Relaxed structures from a DFT study of these cases:
- Al vacancy in PdAl (P213)
- interstitial Pd in PdAl (P213)
- interstitial Al in PdAl (P213)
- Pd on Al's site in PdAl (P213)
- Pd vacancy in PdAl (P213)
- Al on Pd's site in PdAl (P213)

They can include metastable forms and reference structures, such as a clean host or a free molecule. Learned potentials proposed many of the starting structures, and made any amorphous part.

A periodic cell (Al108Pd107), relaxed in r2SCAN:
215
Lattice="14.5972 0 0 0 14.5972 0 0 0 14.5972" pbc="T T T"
Pd 5.59 0.725 0.714
Pd 10.451 0.721 0.717
Pd 0.714 5.59 0.725
Pd 5.582 5.584 0.719
Pd 10.449 5.585 0.719
Pd 0.717 10.451 0.721
Pd 5.58 10.454 0.721
Pd 10.454 10.454 0.717
Al 1.634 12.978 0.734
Al 1.663 3.194 0.758
Al 6.544 3.193 0.755
Al 11.419 3.187 0.759
Al 1.674 8.058 0.758
Al 6.54 8.057 0.757
Al 11.407 8.056 0.755
Al 6.536 12.924 0.752
Al 11.416 12.929 0.754
Al 12.978 0.734 1.634
Al 3.194 0.758 1.663
Al 8.058 0.758 1.674
Pd 4.139 3.148 1.706
Pd 13.897 3.118 1.716
Pd 9.014 3.155 1.712
Al 3.187 5.624 1.679
Al 8.053 5.624 1.676
Al 12.917 5.623 1.677
Pd 4.144 8.019 1.714
Pd 9.011 8.02 1.712
Pd 13.875 8.018 1.716
Al 3.18 10.493 1.676
Al 8.054 10.491 1.673
Al 12.922 10.487 1.677
Pd 4.132 12.889 1.706
Pd 9.013 12.886 1.71
Pd 13.888 12.901 1.708
Pd 1.706 4.139 3.148
Pd 6.577 4.146 3.15
Pd 1.716 13.897 3.118
Pd 6.576 13.88 3.147
Pd 11.45 13.883 3.144
Al 0.758 1.663 3.194
Al 5.624 1.679 3.187
Al 10.493 1.676 3.18
Pd 11.447 4.149 3.152
Al 0.755 6.544 3.193
Al 5.622 6.546 3.19
Al 10.484 6.544 3.19
Pd 1.712 9.014 3.155
Pd 6.579 9.016 3.151
Pd 11.443 9.01 3.152
Al 0.759 11.419 3.187
Al 5.616 11.413 3.186
Al 10.491 11.411 3.184
Pd 3.148 1.706 4.139
Pd 8.019 1.714 4.144
Pd 12.889 1.706 4.132
Al 4.107 4.107 4.107
Al 8.973 4.11 4.11
Al 13.837 4.108 4.108
Pd 3.15 6.577 4.146
Pd 8.017 6.582 4.147
Pd 12.883 6.578 4.148
Al 4.11 8.973 4.11
Al 8.974 8.978 4.109
Al 13.839 8.976 4.11
Pd 3.152 11.447 4.149
Pd 8.017 11.448 4.142
Pd 12.883 11.447 4.141
Al 4.108 13.837 4.108
Al 8.976 13.843 4.105
Al 13.852 13.843 4.095
Pd 0.725 0.714 5.59
Pd 5.584 0.719 5.582
Pd 10.454 0.721 5.58
Al 1.679 3.187 5.624
Al 6.546 3.19 5.622
Al 11.413 3.186 5.616
Pd 0.719 5.582 5.584
Pd 5.583 5.583 5.583
Pd 10.453 5.583 5.582
Al 1.676 8.053 5.624
Al 6.541 8.056 5.624
Al 11.409 8.055 5.623
Pd 0.719 10.449 5.585
Pd 5.582 10.453 5.583
Pd 10.456 10.453 5.58
Al 1.677 12.917 5.623
Al 6.544 12.922 5.62
Al 11.413 12.924 5.617
Al 3.193 0.755 6.544
Al 8.057 0.757 6.54
Al 12.924 0.752 6.536
Al 3.19 5.622 6.546
Al 8.056 5.624 6.541
Al 12.922 5.62 6.544
Al 3.19 10.484 6.544
Al 8.057 10.488 6.539
Al 12.921 10.487 6.542
Pd 4.146 3.15 6.577
Pd 13.88 3.147 6.576
Pd 9.016 3.151 6.579
Pd 4.147 8.017 6.582
Pd 9.016 8.018 6.578
Pd 13.878 8.016 6.581
Pd 4.148 12.883 6.578
Pd 9.015 12.884 6.575
Pd 13.881 12.883 6.575
Pd 1.714 4.144 8.019
Pd 6.582 4.147 8.017
Pd 11.448 4.142 8.017
Pd 1.712 9.011 8.02
Pd 6.578 9.016 8.018
Pd 11.444 9.01 8.018
Pd 1.716 13.875 8.018
Pd 6.581 13.878 8.016
Pd 11.449 13.876 8.017
Al 0.758 1.674 8.058
Al 5.624 1.676 8.053
Al 10.491 1.673 8.054
Al 0.757 6.54 8.057
Al 5.624 6.541 8.056
Al 10.488 6.539 8.057
Al 0.755 11.407 8.056
Al 5.623 11.409 8.055
Al 10.488 11.408 8.056
Pd 3.155 1.712 9.014
Pd 8.02 1.712 9.011
Pd 12.886 1.71 9.013
Al 4.11 4.11 8.973
Al 8.978 4.109 8.974
Al 13.843 4.105 8.976
Pd 3.151 6.579 9.016
Pd 8.018 6.578 9.016
Pd 12.884 6.575 9.015
Al 4.109 8.974 8.978
Al 8.976 8.976 8.976
Al 13.839 8.974 8.979
Pd 3.152 11.443 9.01
Pd 8.018 11.444 9.01
Pd 12.884 11.444 9.012
Al 4.11 13.839 8.976
Al 8.979 13.839 8.974
Al 13.843 13.837 8.979
Pd 5.585 0.719 10.449
Pd 0.721 0.717 10.451
Pd 10.454 0.717 10.454
Al 1.676 3.18 10.493
Al 6.544 3.19 10.484
Al 11.411 3.184 10.491
Pd 0.721 5.58 10.454
Pd 5.583 5.582 10.453
Pd 10.453 5.58 10.456
Al 1.673 8.054 10.491
Al 6.539 8.057 10.488
Al 11.408 8.056 10.488
Pd 0.717 10.454 10.454
Pd 5.58 10.456 10.453
Pd 10.454 10.454 10.454
Al 1.677 12.922 10.487
Al 6.542 12.921 10.487
Al 11.417 12.923 10.496
Al 3.187 0.759 11.419
Al 8.056 0.755 11.407
Al 12.929 0.754 11.416
Pd 13.883 3.144 11.45
Pd 4.149 3.152 11.447
Pd 9.01 3.152 11.443
Al 3.186 5.616 11.413
Al 8.055 5.623 11.409
Al 12.924 5.617 11.413
Pd 4.142 8.017 11.448
Pd 9.01 8.018 11.444
Pd 13.876 8.017 11.449
Al 3.184 10.491 11.411
Al 8.056 10.488 11.408
Al 12.923 10.496 11.417
Pd 4.141 12.883 11.447
Pd 9.012 12.884 11.444
Pd 13.883 12.892 11.461
Al 5.623 1.677 12.917
Al 10.487 1.677 12.922
Pd 1.706 4.132 12.889
Pd 6.578 4.148 12.883
Pd 11.447 4.141 12.883
Al 0.752 6.536 12.924
Al 5.62 6.544 12.922
Al 10.487 6.542 12.921
Pd 1.71 9.013 12.886
Pd 6.575 9.015 12.884
Pd 11.444 9.012 12.884
Al 0.754 11.416 12.929
Al 5.617 11.413 12.924
Al 10.496 11.417 12.923
Pd 1.708 13.888 12.901
Pd 6.575 13.881 12.883
Pd 11.461 13.883 12.892
Al 0.734 1.634 12.978
Al 4.108 4.108 13.837
Al 8.976 4.11 13.839
Al 4.105 8.976 13.843
Al 8.974 8.979 13.839
Al 13.837 8.979 13.843
Al 8.979 13.843 13.837
Al 4.095 13.852 13.843
Pd 3.118 1.716 13.897
Pd 8.018 1.716 13.875
Pd 12.901 1.708 13.888
Al 13.843 4.095 13.852
Pd 3.147 6.576 13.88
Pd 8.016 6.581 13.878
Pd 12.883 6.575 13.881
Pd 3.144 11.45 13.883
Pd 8.017 11.449 13.876
Pd 12.892 11.461 13.883
Al 13.899 13.899 13.899

A periodic cell (Al109Pd107), relaxed in r2SCAN:
216
Lattice="14.5972 0 0 0 14.5972 0 0 0 14.5972" pbc="T T T"
Al 0.729 0.729 0.729
Pd 5.606 0.722 0.706
Pd 10.436 0.726 0.705
Al 11.422 3.186 0.744
Pd 0.706 5.606 0.722
Pd 5.589 5.588 0.719
Pd 10.458 5.579 0.716
Pd 0.705 10.436 0.726
Pd 5.588 10.447 0.715
Pd 10.452 10.449 0.72
Al 6.56 3.2 0.756
Al 1.746 3.322 0.768
Al 1.681 8.058 0.759
Al 6.549 8.054 0.756
Al 11.409 8.053 0.756
Al 1.712 12.794 0.763
Al 6.549 12.915 0.754
Al 11.398 12.919 0.752
Al 3.322 0.768 1.746
Al 8.058 0.759 1.681
Al 12.794 0.763 1.712
Pd 13.952 3.054 1.697
Pd 4.168 3.172 1.719
Pd 9.021 3.154 1.712
Al 3.203 5.648 1.692
Al 8.062 5.624 1.676
Al 12.924 5.611 1.671
Pd 4.153 8.021 1.714
Pd 9.017 8.017 1.712
Pd 13.875 8.018 1.714
Al 3.201 10.469 1.678
Al 8.056 10.485 1.675
Al 12.919 10.5 1.683
Pd 4.154 12.876 1.713
Pd 9.009 12.884 1.715
Pd 13.906 12.962 1.683
Pd 11.459 4.138 3.139
Pd 6.574 13.88 3.148
Pd 1.697 13.952 3.054
Al 5.648 1.692 3.203
Al 10.469 1.678 3.201
Pd 1.719 4.168 3.172
Pd 6.588 4.153 3.155
Al 5.629 6.547 3.193
Al 10.492 6.537 3.185
Al 0.756 6.56 3.2
Pd 1.712 9.021 3.154
Pd 6.58 9.013 3.152
Pd 11.448 9.01 3.151
Al 0.744 11.422 3.186
Al 5.623 11.406 3.19
Al 10.479 11.397 3.189
Pd 11.424 13.86 3.167
Al 0.768 1.746 3.322
Al 4.119 4.119 4.119
Al 8.98 4.111 4.109
Al 13.836 4.117 4.106
Pd 8.023 6.581 4.148
Pd 12.884 6.576 4.141
Al 4.109 8.98 4.111
Al 8.976 8.974 4.107
Al 13.839 8.979 4.106
Pd 8.013 11.443 4.148
Pd 3.139 11.459 4.138
Pd 12.883 11.453 4.139
Al 4.106 13.836 4.117
Al 8.962 13.837 4.117
Al 13.834 13.847 4.114
Pd 3.172 1.719 4.168
Pd 8.021 1.714 4.153
Pd 12.876 1.713 4.154
Pd 3.155 6.588 4.153
Pd 0.722 0.706 5.606
Pd 5.588 0.719 5.589
Pd 10.447 0.715 5.588
Al 1.692 3.203 5.648
Al 6.547 3.193 5.629
Al 11.406 3.19 5.623
Pd 0.719 5.589 5.588
Pd 5.589 5.589 5.589
Pd 10.453 5.585 5.581
Al 1.676 8.062 5.624
Al 6.543 8.058 5.622
Al 11.408 8.052 5.62
Pd 10.451 10.447 5.583
Pd 0.716 10.458 5.579
Pd 5.581 10.453 5.585
Al 1.671 12.924 5.611
Al 6.541 12.921 5.625
Al 11.403 12.914 5.631
Al 8.054 0.756 6.549
Al 12.915 0.754 6.549
Al 3.193 5.629 6.547
Al 8.058 5.622 6.543
Al 12.921 5.625 6.541
Al 3.185 10.492 6.537
Al 8.054 10.486 6.541
Al 12.918 10.486 6.539
Al 3.2 0.756 6.56
Pd 13.88 3.148 6.574
Pd 4.153 3.155 6.588
Pd 9.013 3.152 6.58
Pd 4.148 8.023 6.581
Pd 9.013 8.018 6.578
Pd 13.878 8.021 6.575
Pd 4.141 12.884 6.576
Pd 9.009 12.882 6.582
Pd 13.875 12.881 6.575
Pd 6.581 4.148 8.023
Pd 11.443 4.148 8.013
Pd 1.714 4.153 8.021
Pd 1.712 9.017 8.017
Pd 6.578 9.013 8.018
Pd 11.443 9.01 8.015
Pd 1.714 13.875 8.018
Pd 6.575 13.878 8.021
Pd 11.44 13.876 8.019
Al 0.759 1.681 8.058
Al 5.624 1.676 8.062
Al 10.485 1.675 8.056
Al 0.756 6.549 8.054
Al 5.622 6.543 8.058
Al 10.486 6.541 8.054
Al 0.756 11.409 8.053
Al 5.62 11.408 8.052
Al 10.484 11.404 8.054
Pd 3.154 1.712 9.021
Pd 8.017 1.712 9.017
Pd 12.884 1.715 9.009
Al 4.111 4.109 8.98
Al 8.974 4.107 8.976
Al 13.837 4.117 8.962
Pd 3.152 6.58 9.013
Pd 8.018 6.578 9.013
Pd 12.882 6.582 9.009
Al 4.107 8.976 8.974
Al 8.974 8.974 8.974
Al 13.839 8.977 8.972
Pd 3.151 11.448 9.01
Pd 8.015 11.443 9.01
Pd 12.881 11.445 9.006
Al 4.106 13.839 8.979
Al 8.972 13.839 8.977
Al 13.836 13.838 8.966
Pd 0.726 0.705 10.436
Pd 0.715 5.588 10.447
Pd 0.72 10.452 10.449
Pd 5.583 10.451 10.447
Pd 5.579 0.716 10.458
Pd 10.449 0.72 10.452
Al 1.678 3.201 10.469
Al 6.537 3.185 10.492
Al 11.397 3.189 10.479
Pd 5.585 5.581 10.453
Pd 10.447 5.583 10.451
Al 1.675 8.056 10.485
Al 6.541 8.054 10.486
Al 11.404 8.054 10.484
Pd 10.45 10.45 10.45
Al 1.683 12.919 10.5
Al 6.539 12.918 10.486
Al 11.402 12.919 10.483
Al 3.186 0.744 11.422
Al 8.053 0.756 11.409
Al 12.919 0.752 11.398
Pd 9.01 3.151 11.448
Pd 13.86 3.167 11.424
Al 3.19 5.623 11.406
Al 8.052 5.62 11.408
Al 12.914 5.631 11.403
Pd 4.148 8.013 11.443
Pd 9.01 8.015 11.443
Pd 13.876 8.019 11.44
Al 3.189 10.479 11.397
Al 8.054 10.484 11.404
Al 12.919 10.483 11.402
Pd 9.006 12.881 11.445
Pd 13.884 12.875 11.433
Pd 4.138 3.139 11.459
Pd 4.139 12.883 11.453
Al 0.763 1.712 12.794
Al 5.611 1.671 12.924
Al 10.5 1.683 12.919
Pd 6.576 4.141 12.884
Pd 11.453 4.139 12.883
Pd 1.713 4.154 12.876
Al 0.754 6.549 12.915
Al 5.625 6.541 12.921
Al 10.486 6.539 12.918
Pd 1.715 9.009 12.884
Pd 6.582 9.009 12.882
Pd 11.445 9.006 12.881
Al 0.752 11.398 12.919
Al 5.631 11.403 12.914
Al 10.483 11.402 12.919
Pd 6.575 13.875 12.881
Pd 11.433 13.884 12.875
Pd 1.683 13.906 12.962
Al 4.117 4.106 13.836
Al 8.979 4.106 13.839
Al 13.847 4.114 13.834
Al 4.117 8.962 13.837
Al 8.977 8.972 13.839
Al 13.838 8.966 13.836
Al 4.114 13.834 13.847
Al 8.966 13.836 13.838
Al 13.795 13.795 13.795
Pd 8.018 1.714 13.875
Pd 12.962 1.683 13.906
Pd 3.148 6.574 13.88
Pd 8.021 6.575 13.878
Pd 12.881 6.575 13.875
Pd 3.167 11.424 13.86
Pd 8.019 11.44 13.876
Pd 12.875 11.433 13.884
Pd 3.054 1.697 13.952

A periodic cell (Al107Pd109), relaxed in r2SCAN:
216
Lattice="14.5972 0 0 0 14.5972 0 0 0 14.5972" pbc="T T T"
Pd 0.708 0.708 0.708
Pd 5.584 0.718 0.718
Pd 10.441 0.718 0.719
Al 1.651 3.179 0.734
Al 11.402 3.188 0.745
Pd 0.718 5.584 0.718
Pd 5.587 5.575 0.728
Pd 10.456 5.59 0.715
Pd 0.719 10.441 0.718
Pd 5.587 10.444 0.724
Pd 10.448 10.454 0.722
Al 1.669 12.906 0.746
Al 6.547 3.18 0.751
Al 1.685 8.04 0.767
Al 6.542 8.044 0.769
Al 11.412 8.059 0.753
Al 6.539 12.922 0.764
Al 11.4 12.92 0.756
Pd 4.118 3.115 1.583
Al 3.179 0.734 1.651
Al 12.906 0.746 1.669
Al 8.04 0.767 1.685
Pd 9.021 3.15 1.705
Pd 13.85 3.137 1.696
Al 8.07 5.643 1.672
Al 12.922 5.62 1.671
Pd 4.153 7.995 1.727
Pd 9.018 8.029 1.715
Pd 13.873 8.021 1.713
Al 3.193 10.476 1.678
Al 8.049 10.487 1.682
Al 12.917 10.488 1.674
Pd 4.142 12.875 1.709
Pd 9.002 12.889 1.719
Pd 13.871 12.88 1.709
Al 3.213 5.556 1.761
Pd 1.583 4.118 3.115
Pd 11.436 4.149 3.146
Pd 6.669 4.161 3.113
Pd 1.705 9.021 3.15
Pd 1.696 13.85 3.137
Al 0.734 1.651 3.179
Al 10.476 1.678 3.193
Al 5.556 1.761 3.213
Al 0.751 6.547 3.18
Al 5.579 6.465 3.243
Al 10.494 6.549 3.187
Pd 6.571 8.998 3.156
Pd 11.443 9.018 3.152
Al 0.745 11.402 3.188
Al 5.621 11.408 3.188
Al 10.479 11.413 3.19
Pd 6.558 13.905 3.157
Pd 11.433 13.879 3.153
Pd 3.115 1.583 4.118
Pd 12.875 1.709 4.142
Pd 4.12 4.12 4.12
Al 8.99 4.113 4.116
Al 13.814 4.109 4.111
Pd 8.034 6.596 4.147
Pd 12.887 6.584 4.144
Al 4.116 8.99 4.113
Al 8.976 8.985 4.11
Al 13.838 8.983 4.11
Pd 3.146 11.436 4.149
Pd 12.876 11.448 4.146
Pd 8.012 11.45 4.148
Al 4.111 13.814 4.109
Al 13.835 13.84 4.109
Al 8.959 13.855 4.11
Pd 7.995 1.727 4.153
Pd 3.113 6.669 4.161
Pd 0.718 0.718 5.584
Pd 5.575 0.728 5.587
Pd 10.444 0.724 5.587
Al 1.761 3.213 5.556
Al 6.465 3.243 5.579
Al 11.408 3.188 5.621
Pd 0.728 5.587 5.575
Pd 10.466 5.591 5.587
Al 1.672 8.07 5.643
Al 6.564 8.086 5.637
Al 11.415 8.063 5.623
Pd 0.715 10.456 5.59
Pd 5.587 10.466 5.591
Pd 10.451 10.459 5.587
Al 1.671 12.922 5.62
Al 6.542 12.933 5.622
Al 11.403 12.928 5.622
Pd 5.683 5.683 5.683
Al 3.18 0.751 6.547
Al 8.044 0.769 6.542
Al 12.922 0.764 6.539
Al 3.243 5.579 6.465
Al 12.933 5.622 6.542
Al 3.187 10.494 6.549
Al 12.918 10.494 6.544
Pd 8.998 3.156 6.571
Pd 13.905 3.157 6.558
Al 8.086 5.637 6.564
Pd 4.147 8.034 6.596
Pd 9.028 8.036 6.587
Pd 13.877 8.023 6.582
Al 8.056 10.5 6.55
Pd 4.144 12.887 6.584
Pd 9.009 12.893 6.58
Pd 13.874 12.887 6.579
Pd 4.161 3.113 6.669
Al 0.767 1.685 8.04
Al 10.487 1.682 8.049
Pd 6.596 4.147 8.034
Pd 11.45 4.148 8.012
Pd 1.727 4.153 7.995
Al 0.769 6.542 8.044
Pd 1.715 9.018 8.029
Pd 6.587 9.028 8.036
Pd 11.451 9.019 8.023
Pd 1.713 13.873 8.021
Pd 6.582 13.877 8.023
Pd 11.446 13.884 8.016
Al 5.643 1.672 8.07
Al 5.637 6.564 8.086
Al 10.5 6.55 8.056
Al 0.753 11.412 8.059
Al 5.623 11.415 8.063
Al 10.489 11.414 8.056
Pd 3.15 1.705 9.021
Pd 8.029 1.715 9.018
Pd 12.889 1.719 9.002
Al 4.113 4.116 8.99
Al 8.985 4.11 8.976
Al 13.855 4.11 8.959
Pd 3.156 6.571 8.998
Pd 8.036 6.587 9.028
Pd 12.893 6.58 9.009
Al 4.11 8.976 8.985
Al 8.982 8.982 8.982
Al 13.844 8.976 8.98
Pd 3.152 11.443 9.018
Pd 12.884 11.446 9.013
Pd 8.023 11.451 9.019
Al 4.11 13.838 8.983
Al 8.98 13.844 8.976
Al 13.839 13.843 8.973
Pd 0.718 0.719 10.441
Pd 10.454 0.722 10.448
Pd 0.724 5.587 10.444
Pd 5.59 0.715 10.456
Al 1.678 3.193 10.476
Al 6.549 3.187 10.494
Al 11.413 3.19 10.479
Pd 5.591 5.587 10.466
Pd 10.459 5.587 10.451
Al 1.682 8.049 10.487
Al 6.55 8.056 10.5
Al 11.414 8.056 10.489
Pd 0.722 10.448 10.454
Pd 5.587 10.451 10.459
Pd 10.454 10.454 10.454
Al 1.674 12.917 10.488
Al 6.544 12.918 10.494
Al 11.409 12.923 10.486
Al 3.188 0.745 11.402
Al 8.059 0.753 11.412
Al 12.92 0.756 11.4
Pd 4.149 3.146 11.436
Pd 9.018 3.152 11.443
Pd 13.879 3.153 11.433
Al 3.188 5.621 11.408
Al 8.063 5.623 11.415
Al 12.928 5.622 11.403
Pd 13.884 8.016 11.446
Al 3.19 10.479 11.413
Al 8.056 10.489 11.414
Al 12.923 10.486 11.409
Pd 4.146 12.876 11.448
Pd 9.013 12.884 11.446
Pd 13.878 12.881 11.442
Pd 4.148 8.012 11.45
Pd 9.019 8.023 11.451
Al 0.746 1.669 12.906
Al 5.62 1.671 12.922
Al 10.488 1.674 12.917
Pd 1.709 4.142 12.875
Pd 6.584 4.144 12.887
Pd 11.448 4.146 12.876
Al 0.764 6.539 12.922
Al 5.622 6.542 12.933
Al 10.494 6.544 12.918
Pd 1.719 9.002 12.889
Pd 6.58 9.009 12.893
Pd 11.446 9.013 12.884
Al 0.756 11.4 12.92
Al 5.622 11.403 12.928
Al 10.486 11.409 12.923
Pd 1.709 13.871 12.88
Pd 6.579 13.874 12.887
Pd 11.442 13.878 12.881
Pd 3.137 1.696 13.85
Al 4.109 4.111 13.814
Al 8.983 4.11 13.838
Al 13.84 4.109 13.835
Al 8.976 8.98 13.844
Al 13.843 8.973 13.839
Al 4.109 13.835 13.84
Al 8.973 13.839 13.843
Al 13.834 13.834 13.834
Pd 8.021 1.713 13.873
Pd 12.88 1.709 13.871
Pd 3.157 6.558 13.905
Pd 8.023 6.582 13.877
Pd 12.887 6.579 13.874
Al 4.11 8.959 13.855
Pd 3.153 11.433 13.879
Pd 8.016 11.446 13.884
Pd 12.881 11.442 13.878
